Relaxed structures: Cmcm InI(001) on F-43m GaAs(110)

3 cells of InI(001) on 4 of GaAs(110), with [110] along [1-1-2]; the film is strained by +3.3% and −4.9% in the plane and +2.1% along its normal. The learned potential PET-MAD placed the film on the substrate, for up to three pairs of terminations. DFT then relaxed up to 6 Å on each side of the interface, with the rest of the substrate held and the rest of the film rigid, and the same atoms of each slab alone.

The strained slab of Cmcm InI(001) alone (30 I and 30 In atoms), relaxed in r2SCAN+rVV10:
60
Lattice="3.9949 5.6497 0 -11.9848 5.6497 0 0 0 35.84" pbc="T T F"
I 0.065 2.209 7.045
I -2.598 5.976 7.045
I -5.261 9.742 7.045
In -5.178 4.177 7.161
In 1.481 6.06 7.161
In -7.841 7.943 7.161
I -3.515 2.519 9.439
In -0.817 4.389 9.353
In -10.138 6.272 9.353
I -6.178 6.286 9.439
In -3.48 8.156 9.353
I -8.841 10.052 9.439
I -0.118 2.076 11.908
In -5.5 3.991 11.907
I -2.782 5.842 11.908
In 1.158 5.874 11.907
In -8.164 7.758 11.907
I -5.445 9.609 11.908
I -3.597 2.453 14.311
In -0.884 4.306 14.319
I 3.061 4.336 14.311
In -10.205 6.189 14.319
I -6.261 6.219 14.311
In -3.547 8.072 14.319
I -0.118 2.076 16.718
In -5.5 3.991 16.717
I -2.782 5.842 16.718
In 1.158 5.874 16.717
In -8.164 7.758 16.717
I -5.445 9.609 16.718
I -3.597 2.453 19.121
In -0.884 4.306 19.129
I 3.061 4.336 19.121
In -10.205 6.189 19.129
I -6.261 6.219 19.121
In -3.547 8.072 19.129
I -0.118 2.076 21.528
In -5.5 3.991 21.528
I -2.782 5.842 21.528
In 1.158 5.874 21.528
In -8.164 7.758 21.528
I -5.445 9.609 21.528
I -3.597 2.453 23.931
In -0.884 4.306 23.939
I 3.061 4.336 23.931
In -10.205 6.189 23.939
I -6.261 6.219 23.931
In -3.547 8.072 23.939
I -0.197 2.017 26.434
I -2.861 5.783 26.434
I -5.524 9.55 26.434
In -5.565 3.92 26.497
In 1.093 5.804 26.497
In -8.229 7.687 26.497
In -1.227 4.107 28.748
In -10.548 5.991 28.748
In -3.89 7.874 28.748
I -3.845 2.284 28.829
I 2.813 4.167 28.829
I -6.508 6.05 28.829
